Relaxed crystal structures

CoP3 (Im-3), relaxed in r2SCAN:
{"group": "Im-3", "cell": {"a": 7.69}, "sites": [["Co", "8c", 0.25, 0.25, 0.25], ["P", "24g", 0, 0.3479, 0.1455]]}

CoBe3 (Fm-3m), relaxed in r2SCAN:
{"group": "Fm-3m", "cell": {"a": 5.081}, "sites": [["Co", "4a", 0, 0, 0], ["Be", "4b", 0.5, 0.5, 0.5], ["Be", "8c", 0.25, 0.25, 0.25]]}

FeBe3 (I4/mmm), relaxed in r2SCAN:
{"group": "I4/mmm", "cell": {"a": 3.046, "c": 7.105}, "sites": [["Fe", "2a", 0, 0, 0], ["Be", "2b", 0, 0, 0.5], ["Be", "4d", 0, 0.5, 0.25]]}

CoBe3 (Pmmn), relaxed in r2SCAN:
{"group": "Pmmn", "origin": 1, "cell": {"a": 4.395, "b": 3.619, "c": 4.126}, "sites": [["Co", "2a", 0, 0, 0.6343], ["Be", "2b", 0, 0.5, 0.3299], ["Be", "4f", 0.2462, 0, 0.1506]]}

CoBe3 (I4/mmm), relaxed in r2SCAN:
{"group": "I4/mmm", "cell": {"a": 3.258, "c": 12.522}, "sites": [["Co", "4e", 0, 0, 0.1181], ["Be", "4c", 0, 0.5, 0], ["Be", "4d", 0, 0.5, 0.25], ["Be", "4e", 0, 0, 0.3694]]}

CoBe3 (Pm-3n), relaxed in r2SCAN:
{"group": "Pm-3n", "cell": {"a": 4.073}, "sites": [["Be", "6c", 0.25, 0, 0.5], ["Co", "2a", 0, 0, 0]]}

CoBe3 (P3m1), relaxed in r2SCAN:
{"group": "P3m1", "cell": {"a": 4.119, "c": 6.646}, "sites": [["Co", "1b", "1/3", "2/3", 0.063], ["Co", "1b", "1/3", "2/3", 0.443], ["Co", "1c", "2/3", "1/3", 0.565], ["Be", "1c", "2/3", "1/3", 0.9455], ["Be", "1a", 0, 0, 0.0053], ["Be", "1a", 0, 0, 0.5072], ["Be", "3d", 0.8306, 0.1694, 0.253], ["Be", "3d", 0.1711, 0.8289, 0.7554]]}

CoAs3 (Im-3), relaxed in r2SCAN:
{"group": "Im-3", "cell": {"a": 8.201}, "sites": [["Co", "8c", 0.25, 0.25, 0.25], ["As", "24g", 0, 0.3418, 0.1507]]}
